Relaxed structures from a DFT study of an O vacancy near the interface of SiO2 on Si0.75Ge0.25(001) strained to Si

They can include metastable forms and reference structures, such as a clean host or a free molecule. Learned potentials proposed many of the starting structures, and made any amorphous part.

A periodic cell (Ge20H6O68Si113, charge +1, net moment 1 μB), relaxed in r2SCAN:
207
Lattice="10.8886 0 0 0 10.8886 0 0.5327 0.1803 30.2467" pbc="T T T"
O 8.368 2.778 0.17
O 2.879 8.149 0.255
Si 1.337 0.681 0.526
Si 7.268 1.65 0.705
Si 4.362 4.152 0.675
Si 4.043 9.252 0.731
Si 9.506 3.806 0.809
Si 1.681 7.171 0.795
Si 7.423 7.187 0.958
Si 9.059 8.899 0.992
Si 0.131 2.371 1.887
Si 2.761 5.356 1.9
Si 8.24 10.846 2.036
Si 5.689 2.784 2.05
Si 8.361 5.385 2.134
Si 5.589 8.096 2.054
Si 2.902 10.806 2.064
Si 0.079 8.142 2.21
Si 1.461 3.888 3.243
Si 4.254 1.377 3.339
Si 4.147 6.733 3.333
Si 9.637 1.252 3.414
Si 6.866 9.517 3.431
Si 6.974 4.079 3.49
Si 9.71 6.684 3.53
Si 1.499 9.52 3.474
Si 2.881 2.707 4.708
Si 8.338 2.677 4.78
Ge 0.168 5.24 4.795
Ge 5.506 5.404 4.795
Si 2.863 8.114 4.757
Si 8.302 8.151 4.758
Ge 5.519 10.864 4.813
Ge 0.097 10.832 4.851
Ge 6.957 1.346 6.192
Ge 1.516 1.37 6.169
Si 4.173 4.026 6.184
Si 9.652 3.973 6.221
Ge 1.531 6.728 6.164
Ge 6.926 6.812 6.175
Si 4.164 9.466 6.185
Si 9.617 9.452 6.212
Si 8.297 5.387 7.529
Si 11.003 8.097 7.533
Si 2.837 10.84 7.549
Si 5.56 2.708 7.551
Si 11.018 2.675 7.601
Si 2.874 5.389 7.589
Si 5.545 8.162 7.571
Si 8.298 10.837 7.583
Si 4.185 1.348 8.88
Si 9.64 1.324 8.949
Si 1.506 4.029 8.931
Si 6.943 4.048 8.909
Si 4.205 6.793 8.939
Si 9.64 6.756 8.89
Si 1.476 9.467 8.893
Si 6.916 9.5 8.93
Si 8.295 8.126 10.24
Si 2.886 2.704 10.289
Si 8.298 2.718 10.303
Ge 5.577 5.406 10.31
Ge 10.995 5.38 10.286
Si 2.848 8.169 10.29
Ge 10.999 10.813 10.313
Ge 5.519 10.884 10.285
Ge 1.533 1.338 11.691
Ge 6.882 1.399 11.711
Si 4.214 4.045 11.707
Si 9.648 4.042 11.716
Ge 1.505 6.77 11.684
Ge 6.974 6.804 11.715
Si 9.592 9.443 11.661
Si 4.158 9.544 11.694
Si 10.935 8.084 13.019
Si 5.553 8.219 13.004
Si 8.218 10.809 12.985
Si 11.038 2.698 13.051
Si 2.905 5.414 13.074
Si 8.333 5.411 13.111
Si 2.858 10.883 13.149
Si 5.533 2.768 13.172
Si 9.596 1.276 14.247
Si 1.415 9.414 14.324
Si 1.547 4.044 14.413
Si 4.259 6.874 14.373
Si 6.871 9.525 14.428
Si 6.969 4.124 14.512
Si 9.643 6.789 14.505
Si 4.179 1.411 14.566
Si 10.893 10.748 15.581
Si 8.372 2.645 15.701
Si 2.808 8.153 15.707
Ge 11.09 5.409 15.82
Ge 5.761 5.737 15.84
Si 8.272 8.226 15.79
Si 3.021 2.966 15.948
Ge 5.58 10.921 15.909
O 1.07 0.897 16.275
Si 10.069 3.622 16.977
Si 4.202 4.598 17.082
Si 1.817 6.571 17.124
Si 3.945 9.629 17.09
Si 9.414 9.763 17.089
Si 7.299 1.167 17.16
Si 0.799 2.012 17.421
O 2.311 2.618 17.448
Ge 6.921 7.207 17.468
O 3.024 5.598 17.657
O 8.364 10.905 17.654
H 3.007 10.556 17.782
O 5.016 3.972 18.344
H 9.643 3.973 18.343
O 1.109 7.221 18.436
O 9.994 8.975 18.406
O 6.82 2.028 18.464
Si 5.343 8.602 18.595
O 11.158 1.216 18.729
Si 6.337 3.438 19.095
O 7.552 4.518 19.117
O 9.584 6.42 19.145
Si 10.623 7.672 19.145
Si 7.994 6.076 19.33
O 5.958 9.886 19.443
O 4.759 7.572 19.742
Si 10.907 1.235 20.318
O 5.889 3.195 20.613
O 9.328 1.192 20.727
O 10.999 8.125 20.651
O 0.691 2.581 20.872
O 7.703 6.447 20.9
Si 5.649 10.454 20.934
O 0.697 10.767 20.901
O 4.706 0.867 20.991
O 3.289 2.988 21.237
Si 4.529 7.746 21.339
Si 4.765 2.412 21.458
O 1.621 4.963 21.49
Si 10.931 9.449 21.571
O 7.047 10.881 21.601
Si 1.799 3.356 21.734
O 3.009 7.306 21.668
O 4.859 9.283 21.738
Si 8.597 0.277 21.861
O 9.371 9.746 21.906
O 5.501 6.803 22.21
Si 2.306 6.074 22.435
Si 7.02 6.294 22.363
O 6.99 4.756 22.876
O 0.831 9.179 22.945
O 5.268 2.631 22.987
O 8.727 1.013 23.29
O 1.519 2.91 23.271
O 3.439 5.283 23.292
O 1.22 6.628 23.486
O 7.758 7.224 23.479
Si 6.22 3.664 23.797
H 2.042 3.311 23.97
Si 0.715 8.038 24.066
O 10.098 7.829 24.547
O 7.305 2.806 24.619
Si 8.103 1.407 24.717
Si 3.938 5.285 24.818
Si 8.563 7.525 24.847
O 5.304 4.44 24.888
O 7.082 0.251 25.227
O 1.636 8.485 25.299
O 4.204 6.777 25.356
O 2.74 4.579 25.65
O 9.358 1.696 25.735
O 8.051 8.785 25.725
Si 10.12 3.146 25.846
O 8.44 6.216 25.795
O 5.509 8.964 25.944
Si 6.882 9.813 26.133
H 2.574 10.64 26.284
O 0.751 3.03 26.452
Si 4.656 7.734 26.57
Si 2.154 9.272 26.588
Si 1.999 3.937 26.922
O 9.341 4.04 26.973
Si 8.856 5.554 27.193
O 3.348 8.398 27.26
O 3.019 2.929 27.645
O 5.373 4.124 27.743
O 5.417 6.832 27.685
O 0.932 9.304 27.671
O 6.887 10.323 27.673
O 1.583 5.183 27.914
O 10.088 6.405 27.891
O 5.116 1.436 28.074
O 7.603 5.5 28.193
Si 4.474 2.898 28.329
Si 6.006 5.487 28.37
Si 6.077 0.311 28.76
Si 11.335 5.921 28.786
Si 0.631 9.137 29.213
O 1.154 7.365 29.505
O 7.156 1.119 29.641
H 2.305 1.563 29.555
O 9.972 9.122 29.592
O 5.177 10.18 29.65
H 7.758 7.232 29.747
O 4.262 3.19 29.915
O 10.847 4.929 29.946
O 5.67 5.438 29.965
O 1.322 10.269 30.131

A periodic cell (Ge20H6O68Si113, charge +1, net moment 1 μB), relaxed in r2SCAN:
207
Lattice="10.8886 0 0 0 10.8886 0 0.5327 0.1803 30.2467" pbc="T T T"
O 8.36 2.791 0.164
O 2.877 8.157 0.244
Si 1.329 0.685 0.516
Si 7.263 1.656 0.695
Si 4.356 4.156 0.657
Si 4.042 9.259 0.721
Si 9.504 3.811 0.811
Si 1.68 7.18 0.788
Si 7.42 7.19 0.952
Si 9.055 8.903 0.984
Si 0.127 2.372 1.884
Si 2.76 5.361 1.889
Si 5.681 2.788 2.037
Si 5.585 8.101 2.046
Si 8.235 10.851 2.027
Si 8.359 5.39 2.133
Si 2.897 10.811 2.054
Si 0.075 8.148 2.203
Si 1.459 3.894 3.235
Si 4.249 1.382 3.331
Si 4.144 6.737 3.326
Si 9.631 1.254 3.409
Si 6.862 9.522 3.423
Si 6.967 4.081 3.482
Si 9.708 6.691 3.526
Si 1.496 9.525 3.466
Si 2.878 2.712 4.702
Si 8.332 2.681 4.773
Ge 0.166 5.245 4.79
Ge 5.503 5.408 4.788
Si 2.86 8.118 4.75
Si 8.299 8.157 4.753
Ge 0.094 10.836 4.846
Ge 5.515 10.87 4.806
Ge 1.513 1.374 6.163
Ge 6.953 1.35 6.188
Si 4.17 4.03 6.18
Si 9.649 3.977 6.215
Ge 1.529 6.732 6.16
Ge 6.924 6.816 6.169
Si 4.162 9.47 6.18
Si 9.614 9.456 6.209
Si 5.557 2.713 7.547
Si 8.295 5.392 7.524
Si 11.001 8.102 7.53
Si 2.835 10.845 7.544
Si 11.015 2.68 7.596
Si 2.873 5.393 7.586
Si 5.543 8.167 7.566
Si 8.296 10.842 7.579
Si 9.638 1.328 8.946
Si 4.182 1.352 8.877
Si 1.504 4.034 8.928
Si 6.942 4.052 8.906
Si 4.204 6.797 8.935
Si 9.638 6.76 8.887
Si 1.474 9.471 8.89
Si 6.915 9.504 8.927
Si 8.294 8.131 10.239
Si 2.885 2.709 10.287
Si 8.297 2.723 10.301
Ge 5.576 5.41 10.307
Ge 10.994 5.383 10.284
Si 2.847 8.174 10.288
Ge 10.999 10.818 10.31
Ge 5.517 10.888 10.282
Ge 1.532 1.343 11.69
Ge 6.88 1.403 11.708
Si 4.213 4.05 11.706
Si 9.647 4.046 11.715
Ge 1.505 6.773 11.682
Ge 6.973 6.809 11.714
Si 9.593 9.447 11.659
Si 4.158 9.547 11.693
Si 10.937 8.088 13.018
Si 5.553 8.222 13.005
Si 8.216 10.812 12.982
Si 11.038 2.703 13.051
Si 2.905 5.419 13.075
Si 8.333 5.416 13.111
Si 2.858 10.887 13.148
Si 5.534 2.772 13.171
Si 9.593 1.281 14.244
Si 1.418 9.416 14.324
Si 1.549 4.048 14.415
Si 4.26 6.878 14.377
Si 6.872 9.528 14.428
Si 6.969 4.129 14.513
Si 9.645 6.793 14.505
Si 4.18 1.415 14.565
Si 10.894 10.753 15.574
Si 8.374 2.651 15.701
Si 2.812 8.159 15.713
Ge 11.092 5.416 15.821
Ge 5.762 5.741 15.846
Si 8.276 8.231 15.791
Ge 5.582 10.926 15.907
Si 3.024 2.97 15.95
O 1.073 0.91 16.253
Si 10.072 3.627 16.977
Si 4.204 4.601 17.09
Si 1.818 6.577 17.13
Si 3.953 9.636 17.096
Si 9.418 9.771 17.088
Si 7.3 1.173 17.16
Si 0.8 2.012 17.412
O 2.313 2.617 17.448
Ge 6.928 7.21 17.474
O 3.024 5.602 17.661
O 8.365 10.911 17.651
H 3.013 10.564 17.785
H 9.646 3.975 18.344
O 5.014 3.977 18.355
O 1.11 7.228 18.442
O 9.995 8.98 18.404
O 6.817 2.03 18.464
Si 5.356 8.613 18.604
O 11.152 1.194 18.704
Si 6.336 3.438 19.103
O 7.553 4.517 19.118
O 9.588 6.427 19.154
Si 10.625 7.682 19.15
Si 8 6.073 19.338
O 5.98 9.891 19.454
O 4.771 7.581 19.748
Si 10.93 1.246 20.299
O 5.894 3.189 20.622
O 9.356 1.222 20.731
O 10.998 8.145 20.654
O 0.737 2.599 20.801
O 7.715 6.427 20.914
Si 5.682 10.456 20.949
O 0.719 10.783 20.896
O 4.72 0.855 21.009
O 3.309 2.98 21.284
Si 4.553 7.744 21.348
O 1.656 4.982 21.439
Si 4.785 2.399 21.481
Si 10.949 9.471 21.573
O 7.077 10.911 21.604
Si 1.805 3.376 21.713
O 3.024 7.334 21.678
O 4.921 9.27 21.761
Si 8.625 0.317 21.873
O 9.396 9.784 21.926
O 5.502 6.762 22.202
Si 2.309 6.088 22.413
Si 7.024 6.265 22.372
O 7.012 4.73 22.896
O 0.855 9.19 22.943
O 5.311 2.601 23.004
O 1.439 2.953 23.234
O 8.753 1.071 23.295
O 3.426 5.29 23.283
O 1.193 6.625 23.443
O 7.739 7.206 23.493
Si 6.24 3.645 23.826
H 1.868 3.388 23.974
Si 0.704 8.032 24.043
O 10.078 7.856 24.511
Si 8.13 1.41 24.736
O 7.307 2.795 24.685
Si 3.935 5.29 24.803
O 5.295 4.438 24.882
Si 8.567 7.484 24.851
O 7.135 0.203 25.197
O 4.207 6.784 25.338
O 1.616 8.439 25.297
O 2.73 4.601 25.64
O 8.518 6.132 25.748
O 9.379 1.631 25.766
O 8.029 8.7 25.779
O 5.497 8.978 25.938
Si 6.892 9.79 26.127
H 2.528 10.632 26.229
O 0.714 3.121 26.409
Si 4.641 7.746 26.555
Si 2.129 9.264 26.563
Si 10.108 2.597 26.846
Si 1.999 3.958 26.913
O 9.246 3.955 27.037
Si 8.859 5.502 27.18
O 3.334 8.413 27.242
O 3.015 2.926 27.613
O 5.37 4.132 27.728
O 5.382 6.843 27.682
O 0.916 9.311 27.657
O 6.891 10.333 27.659
O 1.618 5.185 27.942
O 10.104 6.347 27.861
O 5.115 1.443 28.062
O 7.585 5.552 28.154
Si 4.467 2.905 28.309
Si 5.993 5.502 28.353
Si 6.077 0.318 28.746
Si 11.347 5.918 28.786
Si 0.623 9.143 29.201
H 2.298 1.57 29.546
O 1.146 7.372 29.495
O 7.16 1.132 29.621
O 9.964 9.124 29.584
O 5.182 10.188 29.641
H 7.761 7.23 29.741
O 4.248 3.201 29.894
O 10.85 4.926 29.945
O 5.671 5.44 29.95
O 1.316 10.274 30.118

A periodic cell (Ge20H6O68Si113, charge +2), relaxed in r2SCAN:
207
Lattice="10.8886 0 0 0 10.8886 0 0.5327 0.1803 30.2467" pbc="T T T"
O 8.383 2.767 0.134
O 2.884 8.149 0.239
Si 1.345 0.688 0.537
Si 7.278 1.647 0.699
Si 4.376 4.142 0.694
Si 4.052 9.248 0.731
Si 9.506 3.802 0.801
Si 1.704 7.169 0.819
Si 7.428 7.189 0.938
Si 9.065 8.9 0.967
Si 0.138 2.379 1.887
Si 2.777 5.35 1.913
Si 5.597 8.094 2.05
Si 8.247 10.842 2.025
Si 5.705 2.776 2.056
Si 8.366 5.388 2.121
Si 2.915 10.806 2.062
Si 0.08 8.146 2.201
Si 1.464 3.891 3.249
Si 4.262 1.375 3.343
Si 4.158 6.738 3.339
Si 9.638 1.255 3.408
Si 6.872 9.518 3.425
Si 6.984 4.083 3.488
Si 9.713 6.686 3.522
Si 1.503 9.523 3.468
Si 2.886 2.706 4.709
Si 8.342 2.679 4.779
Ge 0.17 5.246 4.795
Ge 5.514 5.405 4.796
Si 2.864 8.118 4.756
Si 8.306 8.153 4.754
Ge 0.1 10.836 4.846
Ge 5.526 10.863 4.814
Ge 1.517 1.373 6.169
Ge 6.958 1.351 6.192
Si 4.175 4.029 6.184
Si 9.653 3.977 6.221
Ge 1.532 6.733 6.164
Ge 6.93 6.818 6.175
Si 4.166 9.469 6.185
Si 9.618 9.456 6.208
Si 8.297 5.391 7.529
Si 11.002 8.103 7.532
Si 2.838 10.844 7.549
Si 5.559 2.713 7.551
Si 11.019 2.679 7.601
Si 2.875 5.393 7.588
Si 5.545 8.165 7.57
Si 8.3 10.84 7.581
Si 9.639 1.328 8.948
Si 4.182 1.355 8.88
Si 1.505 4.035 8.93
Si 6.94 4.054 8.909
Si 4.204 6.798 8.938
Si 9.638 6.763 8.89
Si 1.473 9.473 8.892
Si 6.915 9.506 8.928
Si 8.292 8.133 10.241
Si 2.881 2.71 10.29
Si 8.294 2.723 10.3
Ge 5.574 5.411 10.31
Ge 10.992 5.385 10.285
Si 2.846 8.175 10.288
Ge 10.996 10.818 10.313
Ge 5.517 10.891 10.283
Ge 1.525 1.346 11.694
Ge 6.88 1.405 11.71
Si 9.641 4.048 11.713
Si 4.209 4.05 11.707
Ge 1.499 6.779 11.681
Ge 6.968 6.813 11.715
Si 9.587 9.451 11.663
Si 4.152 9.554 11.691
Si 10.93 8.091 13.02
Si 5.549 8.234 13
Si 8.214 10.818 12.99
Si 11.022 2.702 13.052
Si 2.895 5.421 13.07
Si 8.328 5.418 13.109
Si 2.851 10.89 13.149
Si 5.529 2.771 13.169
Si 9.584 1.285 14.265
Si 1.402 9.428 14.326
Si 1.53 4.051 14.406
Si 4.246 6.89 14.359
Si 6.862 9.539 14.432
Si 6.964 4.126 14.507
Si 9.637 6.796 14.504
Si 4.173 1.417 14.565
Si 10.882 10.753 15.597
Si 8.354 2.652 15.721
Si 2.797 8.164 15.701
Ge 11.077 5.412 15.821
Ge 5.748 5.744 15.811
Si 8.267 8.237 15.788
Si 3.004 2.974 15.931
Ge 5.572 10.935 15.921
O 1.06 0.889 16.308
Si 10.06 3.626 16.989
Si 4.185 4.613 17.046
Si 1.807 6.579 17.112
Si 3.936 9.634 17.09
Si 9.399 9.77 17.104
Si 7.283 1.18 17.194
Si 0.8 2.023 17.436
O 2.309 2.634 17.442
Ge 6.91 7.197 17.441
O 3.017 5.61 17.646
O 8.356 10.918 17.677
H 3.005 10.55 17.806
O 5.006 3.971 18.295
H 9.632 3.978 18.356
O 1.099 7.229 18.43
O 9.976 8.982 18.43
O 6.803 2.026 18.518
Si 5.34 8.588 18.574
O 11.199 1.246 18.775
Si 6.294 3.452 19.098
O 9.573 6.411 19.133
Si 10.612 7.665 19.138
O 7.519 4.521 19.158
Si 7.978 6.082 19.303
O 5.972 9.858 19.442
O 4.751 7.559 19.727
Si 10.904 1.198 20.346
O 5.758 3.27 20.605
O 9.313 1.123 20.723
O 10.992 8.087 20.659
O 7.692 6.504 20.87
Si 5.648 10.426 20.922
O 0.694 10.727 20.926
O 4.75 0.868 20.98
O 0.633 2.528 21
Si 4.511 7.741 21.315
Si 4.763 2.389 21.503
O 3.23 2.85 21.501
O 1.646 4.916 21.479
Si 10.94 9.4 21.586
O 7.043 10.802 21.638
O 2.997 7.283 21.654
O 4.813 9.282 21.72
Si 1.732 3.326 21.841
Si 8.592 0.209 21.853
O 9.385 9.696 21.959
O 5.489 6.818 22.209
Si 7.021 6.347 22.326
Si 2.32 6.039 22.415
O 7.027 4.809 22.861
O 5.403 2.587 22.993
O 0.84 9.124 22.966
O 8.723 0.979 23.286
O 3.466 5.261 23.279
O 1.335 3.061 23.411
O 7.757 7.288 23.442
O 1.238 6.564 23.489
Si 6.282 3.7 23.769
H 1.968 3.397 24.052
Si 0.735 7.973 24.074
O 7.43 2.9 24.599
O 10.121 7.729 24.568
Si 8.056 1.426 24.654
Si 3.979 5.275 24.794
Si 8.55 7.628 24.798
O 5.339 4.424 24.871
O 7.002 0.369 25.254
O 1.647 8.398 25.324
O 4.239 6.754 25.36
O 2.771 4.558 25.633
O 8.132 8.987 25.576
O 9.399 1.669 25.678
O 8.275 6.414 25.854
O 5.585 8.924 25.92
Si 6.89 9.869 26.104
Si 10.128 2.952 26.186
H 2.598 10.589 26.209
O 0.778 3.037 26.442
O 9.317 4.185 26.649
Si 4.714 7.714 26.564
Si 2.19 9.231 26.575
Si 2.063 3.981 26.938
Si 8.808 5.674 27.152
O 3.412 8.392 27.246
O 3.006 2.927 27.666
O 5.354 4.108 27.733
O 5.486 6.81 27.672
O 0.986 9.309 27.672
O 6.903 10.342 27.651
O 10.087 6.405 27.846
O 1.561 5.205 27.876
O 5.104 1.42 28.07
O 7.628 5.377 28.182
Si 4.475 2.88 28.351
Si 6.02 5.451 28.375
Si 6.083 0.306 28.761
Si 11.327 5.948 28.785
Si 0.652 9.142 29.214
O 1.146 7.361 29.487
O 7.166 1.139 29.611
H 2.307 1.563 29.557
O 9.984 9.129 29.56
O 5.202 10.161 29.639
H 7.752 7.23 29.725
O 4.264 3.185 29.925
O 10.818 4.899 29.878
O 5.691 5.413 29.96
O 1.329 10.28 30.128

A periodic cell (Ge20H6O68Si113), relaxed in r2SCAN:
207
Lattice="10.8886 0 0 0 10.8886 0 0.5327 0.1803 30.2467" pbc="T T T"
O 8.295 2.85 0.201
O 2.872 8.173 0.241
Si 1.31 0.717 0.469
Si 4.352 4.159 0.607
Si 7.239 1.683 0.707
Si 4.03 9.281 0.702
Si 9.475 3.838 0.807
Si 1.66 7.195 0.755
Si 7.414 7.199 0.939
Si 9.05 8.915 0.961
Si 0.111 2.388 1.846
Si 2.752 5.373 1.846
Si 5.65 2.805 2.038
Si 5.577 8.119 2.026
Si 2.871 10.833 2.026
Si 8.231 10.865 2.009
Si 8.339 5.407 2.145
Si 0.066 8.16 2.189
Si 1.447 3.909 3.201
Si 4.221 1.393 3.317
Si 4.13 6.748 3.297
Si 9.627 1.272 3.387
Si 1.484 9.541 3.447
Si 6.854 9.538 3.404
Si 6.94 4.099 3.478
Si 9.694 6.713 3.519
Si 2.857 2.729 4.684
Si 2.848 8.131 4.727
Si 8.285 8.177 4.744
Si 8.319 2.695 4.753
Ge 0.158 5.259 4.767
Ge 5.48 5.428 4.778
Ge 5.499 10.883 4.785
Ge 10.971 10.851 4.829
Ge 1.498 1.39 6.15
Ge 1.518 6.745 6.141
Ge 6.94 1.361 6.169
Si 4.152 4.044 6.165
Si 9.638 3.991 6.195
Ge 6.909 6.831 6.156
Si 4.15 9.481 6.161
Si 9.603 9.474 6.196
Si 5.544 2.725 7.529
Si 8.283 5.405 7.508
Si 10.99 8.114 7.513
Si 2.824 10.858 7.527
Si 11 2.694 7.583
Si 2.857 5.406 7.573
Si 5.53 8.181 7.554
Si 8.282 10.856 7.566
Si 9.625 1.342 8.934
Si 4.173 1.364 8.863
Si 1.49 4.047 8.917
Si 6.93 4.063 8.89
Si 4.191 6.809 8.922
Si 9.627 6.773 8.873
Si 1.463 9.483 8.874
Si 6.904 9.517 8.916
Si 8.284 8.142 10.228
Si 2.873 2.72 10.274
Si 8.283 2.734 10.29
Ge 5.565 5.421 10.293
Ge 10.981 5.397 10.274
Si 2.835 8.186 10.275
Ge 10.986 10.829 10.296
Ge 5.507 10.9 10.273
Ge 1.521 1.352 11.678
Ge 6.873 1.412 11.702
Si 4.203 4.059 11.694
Si 9.634 4.056 11.703
Ge 1.493 6.789 11.674
Ge 6.962 6.818 11.702
Si 9.584 9.458 11.651
Si 4.146 9.557 11.682
Si 11.025 2.711 13.038
Si 10.928 8.103 13.016
Si 5.541 8.232 12.994
Si 8.211 10.821 12.981
Si 2.896 5.432 13.063
Si 8.321 5.425 13.1
Si 2.846 10.896 13.138
Si 5.522 2.781 13.162
Si 9.592 1.288 14.246
Si 1.409 9.432 14.328
Si 1.535 4.058 14.396
Si 4.251 6.888 14.369
Si 6.86 9.533 14.421
Si 6.957 4.136 14.505
Si 9.631 6.802 14.495
Si 4.169 1.42 14.557
Si 10.883 10.76 15.59
Si 8.361 2.656 15.694
Si 2.808 8.172 15.711
Ge 11.081 5.422 15.806
Ge 5.754 5.75 15.838
Si 8.253 8.226 15.787
Si 3.01 2.982 15.929
Ge 5.571 10.931 15.902
O 1.049 0.894 16.32
Si 10.059 3.636 16.966
Si 4.194 4.606 17.072
Si 1.808 6.582 17.114
Si 3.954 9.639 17.106
Si 9.396 9.762 17.08
Si 7.289 1.177 17.155
Si 0.793 2.038 17.441
O 2.305 2.644 17.43
Ge 6.916 7.204 17.481
O 3.013 5.605 17.641
O 8.356 10.914 17.641
H 3.011 10.571 17.784
O 5 3.972 18.332
H 9.62 3.995 18.325
O 1.094 7.226 18.424
O 9.978 8.969 18.391
O 6.8 2.028 18.458
Si 5.349 8.603 18.62
O 11.178 1.304 18.785
Si 6.308 3.431 19.104
O 7.528 4.508 19.119
O 9.574 6.406 19.116
Si 10.605 7.666 19.136
Si 7.99 6.057 19.349
O 5.992 9.859 19.481
O 4.748 7.559 19.738
Si 10.907 1.234 20.372
O 5.849 3.182 20.611
O 10.964 8.108 20.642
O 9.32 1.166 20.737
O 7.746 6.408 20.925
O 0.693 10.732 20.872
O 4.739 0.827 21.017
O 0.677 2.534 21.032
Si 5.679 10.415 20.984
O 3.29 2.902 21.317
Si 4.533 7.697 21.347
Si 4.785 2.367 21.51
O 1.625 4.886 21.588
Si 10.93 9.429 21.573
O 3.013 7.248 21.659
O 7.067 10.847 21.664
O 4.875 9.231 21.757
Si 8.616 0.279 21.919
Si 1.828 3.289 21.875
O 9.386 9.742 21.946
O 5.526 6.742 22.174
Si 7.041 6.241 22.388
Si 2.325 6.032 22.483
O 7.025 4.7 22.886
O 0.866 9.145 22.917
O 5.351 2.571 23.009
O 8.797 1.06 23.308
O 3.494 5.301 23.32
O 1.799 2.864 23.427
O 1.216 6.606 23.496
O 7.751 7.175 23.514
Si 6.28 3.61 23.846
H 1.094 3.022 24.065
Si 0.712 8.024 24.059
O 10.082 7.861 24.514
O 7.354 2.77 24.687
Si 8.256 1.427 24.797
Si 4.024 5.329 24.834
O 5.34 4.406 24.896
Si 8.586 7.432 24.883
O 7.266 0.192 25.244
O 4.416 6.847 25.243
O 1.638 8.481 25.277
O 8.579 6.058 25.733
O 9.507 1.681 25.758
O 2.848 4.842 25.8
O 8.028 8.627 25.83
O 5.526 9.062 25.998
O 0.744 3.276 26.24
Si 6.966 9.798 26.171
H 2.613 10.622 26.267
Si 4.714 7.763 26.534
Si 2.177 9.257 26.562
Si 2.014 4.002 26.882
Si 10.289 2.473 27.055
O 9.33 3.886 27.122
Si 8.925 5.408 27.172
O 3.357 8.348 27.205
O 3.039 2.929 27.54
O 0.953 9.296 27.643
O 5.413 4.123 27.709
O 5.43 6.843 27.666
O 6.961 10.338 27.708
O 10.135 6.343 27.839
O 5.128 1.438 28.025
O 1.642 5.135 28.045
O 7.63 5.547 28.136
Si 4.476 2.906 28.251
Si 6.043 5.493 28.323
Si 6.084 0.329 28.737
Si 11.349 5.91 28.789
Si 0.623 9.165 29.177
H 2.304 1.603 29.513
O 1.154 7.391 29.499
O 9.966 9.13 29.568
O 5.167 10.198 29.62
O 7.11 1.158 29.658
H 7.764 7.215 29.731
O 4.257 3.2 29.848
O 5.697 5.435 29.926
O 10.81 5.019 30.013
O 1.313 10.287 30.111
